Relaxed surfaces of PdCu3 (P4/mmm)

Miller indices refer to the conventional cell with roughly a = 3.7 Å, c = 25.7 Å. A slab's termination, or an adsorbate's site, needn't be the most stable one. Unless it was free, the lattice is the bulk crystal's, which may come from another functional.

A (001) slab (21 Cu and 7 Pd atoms), relaxed in r2SCAN with the first 16 atoms held:
28
Lattice="3.6844 0 0 0 3.6844 0 0 0 38.0102" pbc="T T F"
Cu 1.842 0 12.626
Cu 0 1.842 12.626
Cu 0 0 14.452
Pd 1.842 1.842 14.459
Cu 1.842 0 16.284
Cu 0 1.842 16.284
Cu 0 0 18.107
Pd 1.842 1.842 18.113
Cu 1.842 0 19.929
Cu 0 1.842 19.929
Pd 0 0 21.746
Cu 1.842 1.842 21.748
Cu 1.842 0 23.573
Cu 0 1.842 23.573
Pd 0 0 25.4
Cu 1.842 1.842 25.4
Pd 1.842 1.842 7.127
Cu 0 0 7.265
Cu 1.842 0 8.961
Cu 0 1.842 8.961
Cu 0 0 10.8
Pd 1.842 1.842 10.803
Cu 1.842 0 27.226
Cu 0 1.842 27.226
Pd 0 0 29.067
Cu 1.842 1.842 29.066
Cu 1.842 0 30.837
Cu 0 1.842 30.837

A (101) slab (63 Cu and 21 Pd atoms), relaxed in r2SCAN with the first 30 atoms held:
84
Lattice="3.6844 0 0 0 25.8107 0 0 0 25.2216" pbc="T T F"
Cu 0 6.691 10.787
Cu 0 19.607 10.788
Cu 1.842 8.496 11.047
Cu 1.842 21.408 11.048
Cu 0 10.31 11.309
Cu 0 23.214 11.308
Cu 1.842 12.116 11.569
Cu 1.842 25.022 11.569
Cu 0 1.019 11.83
Cu 0 13.923 11.83
Cu 1.842 2.825 12.09
Cu 1.842 15.737 12.091
Cu 0 4.626 12.35
Cu 0 17.541 12.352
Pd 1.842 6.423 12.609
Cu 1.842 19.344 12.612
Cu 0 8.233 12.87
Pd 0 21.143 12.871
Pd 1.842 10.039 13.131
Cu 1.842 22.951 13.132
Cu 0 11.853 13.392
Pd 0 24.759 13.392
Cu 1.842 0.756 13.653
Pd 1.842 13.668 13.654
Pd 0 2.564 13.914
Cu 0 15.474 13.915
Cu 1.842 4.363 14.173
Pd 1.842 17.284 14.176
Cu 0 6.166 14.433
Cu 0 19.081 14.435
Cu 0 7.368 7.262
Cu 1.842 9.049 7.508
Cu 1.842 22.08 7.527
Cu 0 10.823 7.736
Cu 0 23.76 7.772
Cu 1.842 12.637 7.98
Cu 1.842 25.535 7.995
Cu 0 1.534 8.24
Cu 0 14.449 8.238
Cu 1.842 3.342 8.487
Cu 1.842 16.251 8.496
Cu 0 5.115 8.672
Cu 0 18.053 8.75
Pd 1.842 6.887 8.911
Cu 1.842 19.828 8.94
Pd 0 21.6 9.178
Cu 0 8.755 9.267
Pd 1.842 10.589 9.501
Cu 1.842 23.471 9.528
Cu 0 12.392 9.741
Pd 0 25.306 9.762
Cu 1.842 1.299 10.002
Pd 1.842 14.198 10.001
Pd 0 3.108 10.255
Cu 0 16.007 10.262
Cu 1.842 4.901 10.517
Pd 1.842 17.82 10.516
Cu 1.842 7.981 14.692
Cu 1.842 20.856 14.722
Cu 0 9.79 14.96
Cu 0 22.685 14.958
Cu 1.842 11.589 15.228
Cu 1.842 24.491 15.219
Cu 0 0.477 15.474
Cu 0 13.387 15.484
Cu 1.842 2.279 15.721
Cu 1.842 15.188 15.734
Cu 0 4.124 16.011
Cu 0 16.989 15.983
Pd 1.842 5.937 16.279
Cu 1.842 18.828 16.283
Cu 0 7.734 16.388
Pd 0 20.643 16.559
Cu 1.842 22.441 16.658
Pd 1.842 9.515 16.776
Cu 0 11.342 16.925
Pd 0 24.228 17.032
Cu 1.842 0.241 17.182
Pd 1.842 13.131 17.308
Cu 0 14.948 17.44
Pd 0 2.011 17.536
Cu 1.842 3.787 17.629
Pd 1.842 16.713 17.801
Cu 0 18.487 17.899

A (112) slab (84 Cu and 28 Pd atoms), relaxed in r2SCAN with the first 44 atoms held:
112
Lattice="5.2106 0 0 0 26.0724 0 0 0 24.3068" pbc="T T F"
Cu 1.303 0.488 10.239
Cu 3.908 0.488 10.239
Cu 0 20.933 10.42
Pd 2.605 20.931 10.42
Cu 1.303 15.318 10.605
Cu 3.908 15.318 10.605
Cu 0 9.686 10.785
Pd 2.605 9.678 10.784
Cu 1.303 4.059 10.967
Cu 3.908 4.059 10.967
Cu 0 24.51 11.15
Pd 2.605 24.51 11.15
Cu 1.303 18.89 11.333
Cu 3.908 18.89 11.333
Cu 0 13.263 11.515
Pd 2.605 13.27 11.516
Cu 1.303 7.63 11.695
Cu 3.908 7.63 11.695
Cu 0 2.016 11.88
Pd 2.605 2.018 11.88
Cu 1.303 22.46 12.061
Cu 3.908 22.46 12.061
Cu 0 16.845 12.245
Pd 2.605 16.85 12.246
Cu 1.303 11.214 12.426
Cu 3.908 11.214 12.426
Pd 0 5.578 12.606
Cu 2.605 5.583 12.607
Cu 1.303 26.04 12.791
Cu 3.908 26.04 12.791
Pd 0 20.41 12.973
Cu 2.605 20.412 12.973
Cu 1.303 14.798 13.157
Cu 3.908 14.798 13.157
Pd 0 9.158 13.336
Cu 2.605 9.165 13.338
Cu 1.303 3.538 13.52
Cu 3.908 3.538 13.52
Pd 0 23.99 13.703
Cu 2.605 23.99 13.703
Cu 1.303 18.369 13.886
Cu 3.908 18.369 13.886
Pd 0 12.75 14.069
Cu 2.605 12.742 14.068
Pd 2.605 17.873 7.199
Cu 0 17.849 7.267
Cu 1.362 12.229 7.498
Cu 3.848 12.229 7.498
Pd 0 6.613 7.571
Cu 2.605 6.613 7.628
Cu 1.367 0.987 7.847
Cu 3.844 0.987 7.847
Pd 0 21.472 7.918
Cu 2.605 21.446 7.964
Cu 1.342 15.831 8.091
Cu 3.869 15.831 8.091
Pd 0 10.191 8.226
Cu 2.605 10.212 8.261
Cu 1.322 4.576 8.425
Cu 3.888 4.576 8.425
Pd 0 25.018 8.587
Cu 2.605 25.036 8.614
Cu 1.298 19.427 8.755
Cu 3.913 19.427 8.755
Pd 0 13.821 8.937
Cu 2.605 13.83 8.937
Cu 1.302 8.17 9.135
Cu 3.909 8.17 9.135
Pd 0 2.57 9.288
Cu 2.605 2.588 9.295
Cu 1.305 22.997 9.496
Cu 3.906 22.997 9.496
Pd 0 17.366 9.713
Cu 2.605 17.391 9.694
Cu 1.291 11.735 9.895
Cu 3.92 11.735 9.895
Cu 0 6.103 10.048
Pd 2.605 6.107 10.079
Cu 1.314 7.103 14.229
Cu 3.896 7.103 14.229
Pd 0 1.493 14.409
Cu 2.605 1.495 14.439
Cu 1.312 21.941 14.595
Cu 3.898 21.941 14.595
Pd 0 16.295 14.825
Cu 2.605 16.297 14.845
Cu 1.301 10.674 14.992
Cu 3.91 10.674 14.992
Cu 0 5.007 15.187
Pd 2.605 5.022 15.197
Cu 1.304 25.504 15.352
Cu 3.907 25.504 15.352
Cu 0 19.852 15.556
Pd 2.605 19.877 15.562
Cu 1.332 14.288 15.686
Cu 3.879 14.288 15.686
Cu 0 8.627 15.863
Pd 2.605 8.643 15.89
Cu 1.283 3.021 16.065
Cu 3.927 3.021 16.065
Cu 0 23.469 16.231
Cu 1.304 17.846 16.326
Cu 3.906 17.846 16.326
Pd 2.605 23.483 16.259
Cu 0 12.251 16.498
Cu 1.236 6.607 16.63
Cu 3.974 6.607 16.63
Pd 2.605 12.231 16.554
Cu 0 0.984 16.86
Pd 2.605 0.985 16.918
Cu 1.236 21.455 17.002
Cu 3.975 21.455 17.002

A (111) slab (84 Cu and 28 Pd atoms), relaxed in r2SCAN:
112
Lattice="5.2106 0 0 2.6053 25.6789 0 0 0 24.277" pbc="T T F"
Pd 2.605 14.541 7.22
Cu 1.235 1.649 7.305
Cu 3.975 1.649 7.305
Cu 5.211 14.514 7.31
Cu 1.301 5.301 7.61
Cu 3.909 5.301 7.61
Pd 2.605 18.163 7.56
Cu 5.211 18.164 7.641
Pd 5.211 21.787 7.919
Cu 1.37 8.942 8.012
Cu 3.841 8.942 8.012
Cu 2.605 21.762 7.995
Pd 5.211 25.379 8.238
Cu 1.332 12.59 8.306
Cu 3.878 12.59 8.306
Cu 2.605 25.403 8.279
Pd 2.605 3.363 8.576
Cu 5.211 3.387 8.588
Cu 3.906 16.231 8.638
Cu 6.515 16.231 8.638
Cu 2.605 6.984 8.939
Pd 5.211 7.013 8.939
Cu 3.909 19.849 8.986
Cu 6.512 19.849 8.986
Pd 5.211 10.647 9.314
Cu 2.605 10.667 9.315
Cu 3.905 23.462 9.346
Cu 6.516 23.462 9.346
Cu 1.311 1.404 9.747
Cu 3.899 1.404 9.747
Cu 2.605 14.287 9.748
Pd 5.211 14.274 9.79
Cu 1.301 5.048 10.089
Cu 3.909 5.048 10.089
Cu 2.605 17.917 10.101
Pd 5.211 17.903 10.145
Cu 1.305 8.68 10.469
Cu 3.906 8.68 10.469
Pd 2.605 21.52 10.506
Cu 5.211 21.52 10.459
Cu 1.304 12.303 10.85
Cu 3.907 12.303 10.85
Cu 5.211 25.126 10.829
Pd 2.605 25.127 10.854
Cu 2.605 3.107 11.192
Pd 5.211 3.099 11.212
Cu 3.908 15.956 11.247
Cu 6.513 15.956 11.247
Pd 2.605 6.717 11.578
Cu 5.211 6.72 11.553
Cu 3.909 19.58 11.608
Cu 6.512 19.58 11.608
Cu 5.211 10.365 11.925
Pd 2.605 10.36 11.955
Cu 3.912 23.203 11.97
Cu 6.509 23.203 11.97
Cu 1.299 1.155 12.307
Cu 3.912 1.155 12.307
Pd 2.605 13.997 12.322
Cu 5.211 13.992 12.352
Cu 1.302 4.777 12.669
Cu 3.909 4.777 12.669
Pd 2.605 17.64 12.699
Cu 5.211 17.637 12.724
Cu 1.303 8.401 13.03
Cu 3.908 8.401 13.03
Cu 2.605 21.251 13.085
Pd 5.211 21.259 13.065
Cu 1.304 12.054 13.427
Cu 3.907 12.054 13.427
Cu 2.605 24.91 13.448
Pd 5.211 24.909 13.423
Pd 2.605 2.837 13.771
Cu 5.211 2.838 13.818
Cu 3.906 15.677 13.808
Cu 6.516 15.677 13.808
Pd 5.211 6.454 14.132
Cu 2.605 6.44 14.176
Cu 3.909 19.309 14.188
Cu 6.512 19.309 14.188
Cu 2.605 10.07 14.529
Pd 5.211 10.083 14.487
Cu 3.899 22.954 14.53
Cu 6.522 22.954 14.53
Cu 1.305 0.895 14.931
Cu 3.905 0.895 14.931
Cu 2.605 13.69 14.962
Pd 5.211 13.71 14.963
Cu 1.301 4.508 15.291
Cu 3.909 4.508 15.291
Pd 5.211 17.344 15.338
Cu 2.605 17.373 15.338
Cu 1.305 8.126 15.639
Cu 3.906 8.126 15.639
Pd 2.605 20.994 15.701
Cu 5.211 20.97 15.689
Cu 1.332 11.768 15.971
Cu 3.878 11.768 15.971
Cu 5.211 24.634 15.998
Pd 2.605 24.657 16.039
Cu 2.605 2.595 16.282
Cu 3.841 15.415 16.265
Cu 6.58 15.415 16.265
Pd 5.211 2.57 16.358
Cu 5.211 6.193 16.635
Pd 2.605 6.194 16.717
Cu 3.909 19.057 16.667
Cu 6.512 19.057 16.667
Cu 5.211 9.844 16.967
Cu 3.975 22.709 16.972
Cu 6.446 22.709 16.972
Pd 2.605 9.816 17.057

A (107) slab (84 Cu and 28 Pd atoms), relaxed in r2SCAN with the first 56 atoms held:
112
Lattice="3.6844 0 0 0 36.3014 0 0 0 23.3693" pbc="T T F"
Cu 0 2.488 9.733
Cu 0 5.087 9.738
Cu 0 7.68 9.739
Cu 0 10.273 9.739
Cu 0 12.872 9.744
Cu 0 15.464 9.744
Cu 0 18.054 9.741
Pd 0 20.642 9.736
Cu 0 23.236 9.737
Pd 0 25.831 9.739
Cu 0 28.425 9.74
Pd 0 31.019 9.741
Cu 0 33.607 9.736
Cu 0 36.198 9.734
Cu 1.842 1.18 11.029
Pd 1.842 3.772 11.029
Cu 1.842 6.371 11.035
Pd 1.842 8.97 11.041
Cu 1.842 11.563 11.041
Pd 1.842 14.159 11.044
Cu 1.842 16.746 11.038
Cu 1.842 19.335 11.034
Cu 1.842 21.928 11.034
Cu 1.842 24.522 11.035
Cu 1.842 27.116 11.036
Cu 1.842 29.709 11.036
Cu 1.842 32.298 11.033
Pd 1.842 34.885 11.026
Cu 0 2.469 12.331
Cu 0 5.062 12.331
Cu 0 7.656 12.332
Cu 0 10.254 12.337
Cu 0 12.846 12.336
Cu 0 15.437 12.334
Pd 0 18.024 12.329
Cu 0 20.619 12.33
Pd 0 23.213 12.331
Cu 0 25.807 12.333
Pd 0 28.402 12.334
Cu 0 30.989 12.329
Cu 0 33.58 12.327
Cu 0 36.172 12.326
Pd 1.842 1.155 13.622
Cu 1.842 3.754 13.628
Pd 1.842 6.352 13.634
Cu 1.842 8.945 13.634
Pd 1.842 11.541 13.636
Cu 1.842 14.128 13.63
Cu 1.842 16.717 13.627
Cu 1.842 19.31 13.626
Cu 1.842 21.904 13.628
Cu 1.842 24.499 13.629
Cu 1.842 27.091 13.629
Cu 1.842 29.681 13.625
Pd 1.842 32.268 13.619
Cu 1.842 34.863 13.622
Cu 0 20.662 7.239
Pd 0 23.256 7.177
Cu 0 25.852 7.247
Pd 0 28.446 7.186
Cu 0 31.04 7.239
Pd 0 33.618 7.175
Cu 0 2.552 7.268
Cu 0 5.038 7.274
Cu 0 7.741 7.276
Cu 0 10.228 7.283
Cu 0 12.932 7.278
Cu 0 15.422 7.296
Cu 0 18.149 7.283
Cu 0 36.19 7.252
Pd 1.842 1.197 8.394
Cu 1.842 3.789 8.395
Pd 1.842 6.386 8.398
Cu 1.842 8.981 8.404
Pd 1.842 11.584 8.407
Cu 1.842 14.179 8.406
Pd 1.842 16.788 8.398
Cu 1.842 19.403 8.37
Cu 1.842 21.969 8.419
Cu 1.842 24.544 8.42
Cu 1.842 27.145 8.422
Cu 1.842 29.731 8.424
Cu 1.842 32.331 8.421
Cu 1.842 34.898 8.416
Cu 0 2.453 14.942
Cu 0 5.034 14.944
Cu 0 28.392 14.946
Cu 0 30.96 14.941
Cu 0 33.56 14.937
Cu 0 36.149 14.941
Cu 0 7.639 14.951
Cu 0 10.211 14.952
Cu 0 12.778 15.002
Pd 0 15.393 14.972
Cu 0 18.002 14.965
Pd 0 20.598 14.964
Cu 0 23.2 14.969
Pd 0 25.79 14.967
Cu 1.842 1.141 16.113
Cu 1.842 6.332 16.121
Cu 1.842 11.52 16.133
Cu 1.842 14.033 16.088
Cu 1.842 16.758 16.075
Cu 1.842 19.249 16.093
Cu 1.842 21.949 16.088
Cu 1.842 24.436 16.097
Cu 1.842 27.1 16.109
Cu 1.842 32.252 16.121
Pd 1.842 3.738 16.186
Pd 1.842 8.927 16.194
Pd 1.842 29.674 16.186
Pd 1.842 34.846 16.176

A (110) slab (84 Cu and 28 Pd atoms), relaxed in r2SCAN with the first 56 atoms held:
112
Lattice="5.2106 0 0 0 25.5464 0 0 0 23.3985" pbc="T T F"
Cu 0 0 9.745
Pd 2.605 0 9.745
Cu 0 3.651 9.745
Pd 2.605 3.653 9.745
Pd 0 7.287 9.745
Cu 2.605 7.292 9.745
Pd 0 10.94 9.745
Cu 2.605 10.948 9.745
Pd 0 14.606 9.745
Cu 2.605 14.599 9.745
Pd 0 18.26 9.745
Cu 2.605 18.254 9.745
Cu 0 21.895 9.745
Pd 2.605 21.893 9.745
Cu 1.303 1.827 11.048
Cu 3.908 1.827 11.048
Cu 1.303 5.471 11.048
Cu 3.908 5.471 11.048
Cu 1.303 9.116 11.048
Cu 3.908 9.116 11.048
Cu 1.303 12.773 11.048
Cu 3.908 12.773 11.048
Cu 1.303 16.431 11.048
Cu 3.908 16.431 11.048
Cu 1.303 20.076 11.048
Cu 3.908 20.076 11.048
Cu 1.303 23.72 11.048
Cu 3.908 23.72 11.048
Pd 0 0 12.351
Cu 2.605 0 12.351
Pd 0 3.653 12.351
Cu 2.605 3.651 12.351
Cu 0 7.292 12.351
Pd 2.605 7.287 12.351
Cu 0 10.948 12.351
Pd 2.605 10.94 12.351
Cu 0 14.599 12.351
Pd 2.605 14.606 12.351
Cu 0 18.254 12.351
Pd 2.605 18.26 12.351
Pd 0 21.893 12.351
Cu 2.605 21.895 12.351
Cu 1.303 1.827 13.653
Cu 3.908 1.827 13.653
Cu 1.303 5.471 13.653
Cu 3.908 5.471 13.653
Cu 1.303 9.116 13.653
Cu 3.908 9.116 13.653
Cu 1.303 12.773 13.653
Cu 3.908 12.773 13.653
Cu 1.303 16.431 13.653
Cu 3.908 16.431 13.653
Cu 1.303 20.076 13.653
Cu 3.908 20.076 13.653
Cu 1.303 23.72 13.653
Cu 3.908 23.72 13.653
Pd 0 0 7.19
Cu 2.605 0 7.243
Pd 0 3.648 7.183
Cu 2.605 3.656 7.237
Cu 0 7.285 7.238
Pd 2.605 7.294 7.182
Cu 0 10.946 7.248
Pd 2.605 10.939 7.186
Cu 0 14.6 7.248
Pd 2.605 14.607 7.186
Cu 0 18.261 7.238
Pd 2.605 18.253 7.182
Pd 0 21.898 7.183
Cu 2.605 21.89 7.237
Cu 1.3 1.828 8.428
Cu 3.911 1.828 8.428
Cu 1.303 5.471 8.42
Cu 3.907 5.471 8.42
Cu 1.306 9.115 8.429
Cu 3.904 9.115 8.429
Cu 1.307 12.773 8.43
Cu 3.903 12.773 8.43
Cu 1.306 16.431 8.429
Cu 3.904 16.431 8.429
Cu 1.303 20.075 8.42
Cu 3.907 20.075 8.42
Cu 1.3 23.719 8.428
Cu 3.911 23.719 8.428
Cu 0 0 14.994
Pd 2.605 0 14.988
Pd 2.605 3.645 14.991
Cu 0 3.67 14.997
Pd 0 7.297 14.99
Cu 2.605 7.272 14.995
Pd 0 10.942 14.99
Cu 2.605 10.944 14.99
Pd 0 14.605 14.99
Cu 2.605 14.603 14.99
Pd 0 18.25 14.99
Cu 2.605 18.274 14.995
Cu 0 21.877 14.997
Pd 2.605 21.901 14.991
Cu 1.241 1.83 16.129
Cu 3.97 1.83 16.129
Cu 1.365 9.113 16.128
Cu 3.846 9.113 16.128
Cu 1.358 12.773 16.126
Cu 3.853 12.773 16.126
Cu 1.365 16.434 16.128
Cu 3.846 16.434 16.128
Cu 1.241 23.716 16.129
Cu 3.97 23.716 16.129
Cu 1.302 5.472 16.156
Cu 3.908 5.472 16.156
Cu 1.302 20.075 16.156
Cu 3.908 20.075 16.156

A (102) slab (63 Cu and 21 Pd atoms), relaxed in r2SCAN with the first 32 atoms held:
84
Lattice="3.6844 0 0 0 26.5879 0 0 0 24.6493" pbc="T T F"
Cu 1.842 4.235 10.426
Cu 0 17.539 10.429
Cu 0 11.762 10.68
Cu 1.842 25.056 10.68
Cu 0 5.985 10.931
Cu 1.842 19.289 10.934
Cu 0 0.223 11.186
Pd 1.842 13.523 11.188
Cu 1.842 7.737 11.436
Pd 0 21.035 11.438
Cu 1.842 1.977 11.692
Cu 0 15.277 11.694
Cu 0 9.498 11.944
Cu 1.842 22.79 11.944
Cu 0 3.725 12.196
Pd 1.842 17.034 12.201
Cu 1.842 11.252 12.45
Pd 0 24.546 12.45
Pd 1.842 5.47 12.7
Cu 0 18.779 12.704
Cu 0 13.006 12.956
Cu 1.842 26.301 12.956
Cu 0 7.227 13.206
Cu 1.842 20.527 13.208
Pd 0 1.468 13.463
Cu 1.842 14.766 13.464
Pd 1.842 8.98 13.712
Cu 0 22.28 13.714
Cu 1.842 3.214 13.966
Cu 0 16.518 13.969
Cu 0 10.741 14.22
Cu 1.842 24.035 14.22
Cu 1.842 26.213 7.288
Cu 0 12.731 7.363
Cu 0 7.122 7.542
Cu 1.842 20.322 7.594
Pd 1.842 14.521 7.688
Cu 0 1.251 7.756
Pd 0 22.069 7.92
Cu 1.842 8.757 8.006
Cu 1.842 2.97 8.21
Cu 0 16.24 8.284
Cu 0 10.49 8.417
Cu 1.842 23.793 8.447
Cu 0 4.706 8.62
Pd 1.842 18.011 8.631
Cu 1.842 12.209 8.863
Pd 0 25.515 8.861
Pd 1.842 6.429 9.112
Cu 0 19.776 9.152
Cu 0 14.019 9.44
Cu 1.842 0.732 9.461
Cu 0 8.243 9.705
Cu 1.842 21.574 9.683
Pd 0 2.516 9.936
Cu 1.842 15.781 9.937
Pd 1.842 10.022 10.192
Cu 0 23.304 10.177
Cu 0 4.927 14.48
Cu 1.842 18.242 14.469
Pd 1.842 12.477 14.709
Cu 0 25.784 14.717
Cu 1.842 6.725 14.949
Pd 0 19.991 14.944
Cu 1.842 0.945 15.211
Cu 0 14.265 15.19
Cu 0 8.54 15.491
Cu 1.842 21.793 15.491
Cu 0 2.725 15.761
Pd 1.842 16.069 15.805
Cu 1.842 10.266 15.997
Pd 0 23.545 16.022
Pd 1.842 4.49 16.277
Cu 0 17.792 16.27
Cu 0 12.014 16.433
Cu 1.842 25.316 16.374
Cu 0 6.271 16.572
Cu 1.842 19.511 16.662
Cu 1.842 13.733 16.893
Pd 0 0.423 16.974
Cu 0 21.204 17.084
Pd 1.842 7.954 17.162
Cu 1.842 2.173 17.314
Cu 0 15.362 17.37

A (103) slab (84 Cu and 28 Pd atoms), relaxed in r2SCAN with the first 42 atoms held:
112
Lattice="3.6844 0 0 0 27.8351 0 0 0 27.8084" pbc="T T F"
Pd 1.842 12.674 11.49
Cu 1.842 26.585 11.488
Cu 0 8.585 11.728
Cu 0 22.501 11.728
Pd 1.842 4.493 11.965
Cu 1.842 18.425 11.971
Pd 0 0.427 12.213
Cu 0 14.348 12.215
Cu 1.842 10.26 12.453
Cu 1.842 24.177 12.453
Cu 0 6.171 12.691
Pd 0 20.093 12.693
Cu 1.842 2.095 12.935
Pd 1.842 16.027 12.941
Cu 0 11.935 13.178
Cu 0 25.854 13.178
Pd 1.842 7.846 13.416
Cu 1.842 21.769 13.418
Cu 0 3.766 13.658
Cu 0 17.693 13.662
Cu 1.842 13.617 13.905
Cu 1.842 27.529 13.903
Cu 0 9.528 14.144
Pd 0 23.446 14.144
Cu 1.842 5.44 14.382
Cu 1.842 19.363 14.385
Cu 0 1.363 14.625
Cu 0 15.29 14.63
Pd 1.842 11.211 14.872
Cu 1.842 25.122 14.869
Cu 0 7.122 15.11
Cu 0 21.038 15.109
Pd 1.842 3.03 15.347
Cu 1.842 16.962 15.353
Cu 0 12.885 15.596
Pd 0 26.799 15.595
Cu 1.842 8.797 15.834
Cu 1.842 22.714 15.834
Cu 0 4.708 16.073
Pd 0 18.63 16.074
Cu 1.842 0.632 16.316
Pd 1.842 14.564 16.322
Cu 1.842 2.733 7.31
Pd 0 26.366 7.467
Cu 0 12.393 7.599
Cu 1.842 8.429 7.784
Cu 1.842 22.401 7.767
Cu 0 4.265 7.972
Cu 0 18.325 8.02
Pd 1.842 14.128 8.132
Cu 1.842 0.165 8.195
Cu 0 10.053 8.381
Cu 0 23.965 8.379
Pd 1.842 5.959 8.512
Cu 1.842 19.896 8.617
Pd 0 1.841 8.781
Cu 0 15.787 8.882
Cu 1.842 11.689 9.026
Cu 1.842 25.604 9.066
Cu 0 7.632 9.28
Pd 0 21.534 9.256
Pd 1.842 17.465 9.507
Cu 1.842 3.573 9.582
Cu 0 13.423 9.815
Cu 0 27.308 9.813
Pd 1.842 9.334 10.076
Cu 1.842 23.231 10.067
Cu 0 5.274 10.259
Cu 0 19.163 10.305
Cu 1.842 1.171 10.526
Cu 1.842 15.086 10.525
Cu 0 11.013 10.776
Pd 0 24.919 10.78
Cu 1.842 6.9 10.972
Cu 1.842 20.84 11.001
Cu 0 2.829 11.227
Cu 0 16.759 11.243
Cu 0 10.482 16.544
Cu 0 24.4 16.586
Pd 1.842 6.379 16.796
Cu 1.842 20.285 16.788
Cu 0 2.293 17.03
Cu 0 16.22 17.069
Cu 1.842 12.154 17.299
Cu 1.842 26.032 17.301
Cu 0 8.046 17.507
Pd 0 21.969 17.485
Cu 1.842 3.991 17.748
Cu 1.842 17.867 17.763
Cu 0 13.793 18.016
Cu 0 27.731 17.973
Pd 1.842 9.725 18.205
Cu 1.842 23.675 18.275
Cu 0 5.701 18.508
Cu 0 19.624 18.525
Pd 1.842 1.624 18.769
Cu 1.842 15.514 18.764
Cu 0 11.428 18.992
Pd 0 25.351 19.044
Cu 1.842 7.359 19.221
Cu 1.842 21.264 19.179
Cu 0 3.301 19.363
Pd 0 17.202 19.491
Cu 1.842 27.041 19.59
Pd 1.842 13.088 19.745
Cu 0 9.011 19.85
Cu 0 22.89 19.772
Cu 1.842 18.926 19.959
Pd 1.842 4.93 20.099
Cu 0 0.742 20.246
Cu 0 14.785 20.247
Cu 1.842 10.625 20.492
